Crystal record: Ru6Al5P (Immm)

The starting structure is a guess, made by putting other elements into another crystal's structure, and relaxing or resizing it with learned potentials.

How was it computed?
Our DFT code relaxed the cell in r2SCAN, with our DFT code's soft PAW datasets, plane waves to 500 eV, Gaussian smearing of 0.1 eV. A copy was also relaxed with the hybrid HSE06 (our DFT code) and PBEsol (our DFT code).

Computing times, on virtual CPUs of a shared Intel Xeon server
Method | k-points | One run
r2SCAN (our DFT code) | 7×7×7 | 2.1 min on 1 CPU
r2SCAN (VASP) | 7×7×7 | not given
PBEsol (our DFT code) | 7×7×7 | 74 s on 1 CPU
MS-PBEl (VASP) | 7×7×7 | not given
r2SCAN (our DFT code, second run) | 7×7×7 | 90 s on 1 CPU
HSEsol (our DFT code) | 7×7×7 | 86 s on 8 CPUs
HSE06 (our DFT code) | 7×7×7 | 87 s on 8 CPUs
One run is the wall time to compute the 12-atom cell from scratch, at fixed geometry with those k-points, plus any analysis of its bands, orbitals and charges, which differs between methods.

The formation energy's elemental references include orthorhombic P. HSE06 tends to make a metal's bands too wide and its moments too large, so a GGA is often nearer to measurement. The density of states is a broadened average over interpolated bands, and can be 20% or more from the value at the Fermi level itself.

Where are the atoms?
data_Ru6Al5P
_symmetry_space_group_name_H-M 'Immm'
_symmetry_Int_Tables_number 71
_cell_length_a 4.181
_cell_length_b 5.941
_cell_length_c 12.552
_cell_angle_alpha 90
_cell_angle_beta 90
_cell_angle_gamma 90
loop_
_atom_site_label
_atom_site_fract_x
_atom_site_fract_y
_atom_site_fract_z
Al1 0.5 0 0
Al2 0 0 0.1648
Al3 0 0.5 0.1774
P1 0 0 0.5
Ru1 0 0.2677 0
Ru2 0 0.2423 0.3397

What is known of its stability?
At 0 K, PBEsol finds no imaginary vibration at the zone centre.

What does the calculation predict?
Formation energy (eV/atom): r2SCAN gives −0.719, HSE06 gives −0.862, PBEsol gives −0.663
Volume per atom (Å³): r2SCAN gives 12.99, HSE06 gives 12.83, PBEsol gives 12.90
Bulk modulus (GPa): PBEsol gives 230
Density of states within 0.4 eV of E_F (states/eV per atom): r2SCAN gives 0.56, HSE06 gives 0.42, PBEsol gives 0.58
Shear modulus (GPa): PBEsol gives 119
Debye temperature from elasticity (K): PBEsol gives 536

It has no band gap in r2SCAN, and the states at the Fermi level are mainly Ru d. It has none in HSEsol or HSE06 either.